Relaxed surfaces of LaGa6 (I4/mmm)

Miller indices refer to the conventional cell with roughly a = 4.2 Å, c = 28.0 Å. A slab's termination, or an adsorbate's site, needn't be the most stable one. Unless it was free, the lattice is the bulk crystal's, which may come from another functional.

A (001) slab (24 Ga and 4 La atoms), relaxed in r2SCAN with the first 16 atoms held:
28
Lattice="6.0966 0 0 0 6.0966 0 0 0 30.5682" pbc="T T F"
Ga 3.048 0 11.364
Ga 0 3.048 11.364
La 0 0 12.593
La 3.048 3.048 12.593
Ga 3.048 0 13.846
Ga 0 3.048 13.846
Ga 1.524 1.524 15.284
Ga 4.572 1.524 15.284
Ga 1.524 4.572 15.284
Ga 4.572 4.572 15.284
Ga 0 0 16.722
Ga 3.048 3.048 16.722
La 3.048 0 17.975
La 0 3.048 17.975
Ga 0 0 19.204
Ga 3.048 3.048 19.204
Ga 3.048 0 7.887
Ga 0 0 8.64
Ga 1.649 1.68 9.817
Ga 4.448 1.68 9.817
Ga 1.649 4.416 9.817
Ga 4.448 4.416 9.817
Ga 1.649 1.368 20.751
Ga 4.448 1.368 20.751
Ga 1.649 4.729 20.751
Ga 4.448 4.729 20.751
Ga 0 3.048 21.929
Ga 3.048 3.048 22.681

A (001) slab with O added as an adsorbate (24 Ga, 4 La and 1 O atoms), relaxed in r2SCAN with the first 22 atoms held:
29
Lattice="6.0966 0 0 0 6.0966 0 0 0 30.5682" pbc="T T F"
Ga 3.048 0 6.637
Ga 0 0 7.39
Ga 1.649 1.68 8.567
Ga 4.448 1.68 8.567
Ga 1.649 4.416 8.567
Ga 4.448 4.416 8.567
Ga 3.048 0 10.114
Ga 0 3.048 10.114
La 0 0 11.343
La 3.048 3.048 11.343
Ga 3.048 0 12.596
Ga 0 3.048 12.596
Ga 1.524 1.524 14.034
Ga 4.572 1.524 14.034
Ga 1.524 4.572 14.034
Ga 4.572 4.572 14.034
Ga 0 0 15.472
Ga 3.048 3.048 15.472
La 3.048 0 16.725
La 0 3.048 16.725
Ga 0 0 17.954
Ga 3.048 3.048 17.954
Ga 1.549 1.438 19.319
Ga 4.565 4.562 19.286
Ga 4.125 1.001 19.476
Ga 1.962 4.917 20.028
Ga 0.01 3.027 20.427
O 4.688 1.82 21.068
Ga 3.113 2.595 21.947

A (001) slab with O added as an adsorbate (24 Ga, 4 La and 1 O atoms), relaxed in r2SCAN with the first 22 atoms held:
29
Lattice="6.0966 0 0 0 6.0966 0 0 0 30.5682" pbc="T T F"
Ga 3.048 0 6.637
Ga 0 0 7.39
Ga 1.649 1.68 8.567
Ga 4.448 1.68 8.567
Ga 1.649 4.416 8.567
Ga 4.448 4.416 8.567
Ga 3.048 0 10.114
Ga 0 3.048 10.114
La 0 0 11.343
La 3.048 3.048 11.343
Ga 3.048 0 12.596
Ga 0 3.048 12.596
Ga 1.524 1.524 14.034
Ga 4.572 1.524 14.034
Ga 1.524 4.572 14.034
Ga 4.572 4.572 14.034
Ga 0 0 15.472
Ga 3.048 3.048 15.472
La 3.048 0 16.725
La 0 3.048 16.725
Ga 0 0 17.954
Ga 3.048 3.048 17.954
O 3.048 0 19.291
Ga 1.565 1.469 19.409
Ga 4.531 1.469 19.409
Ga 1.565 4.628 19.409
Ga 4.531 4.628 19.409
Ga 0 3.048 20.989
Ga 3.048 3.048 21.11

A (001) slab (24 Ga and 4 La atoms), relaxed in r2SCAN with the first 22 atoms held:
28
Lattice="6.0966 0 0 0 6.0966 0 0 0 30.5682" pbc="T T F"
Ga 3.048 0 6.637
Ga 0 0 7.39
Ga 1.649 1.68 8.567
Ga 4.448 1.68 8.567
Ga 1.649 4.416 8.567
Ga 4.448 4.416 8.567
Ga 3.048 0 10.114
Ga 0 3.048 10.114
La 0 0 11.343
La 3.048 3.048 11.343
Ga 3.048 0 12.596
Ga 0 3.048 12.596
Ga 1.524 1.524 14.034
Ga 4.572 1.524 14.034
Ga 1.524 4.572 14.034
Ga 4.572 4.572 14.034
Ga 0 0 15.472
Ga 3.048 3.048 15.472
La 3.048 0 16.725
La 0 3.048 16.725
Ga 0 0 17.954
Ga 3.048 3.048 17.954
Ga 4.488 1.402 19.437
Ga 4.483 4.7 19.44
Ga 1.712 1.36 19.563
Ga 1.708 4.74 19.557
Ga 0.143 3.053 20.747
Ga 3.652 3.052 21.511
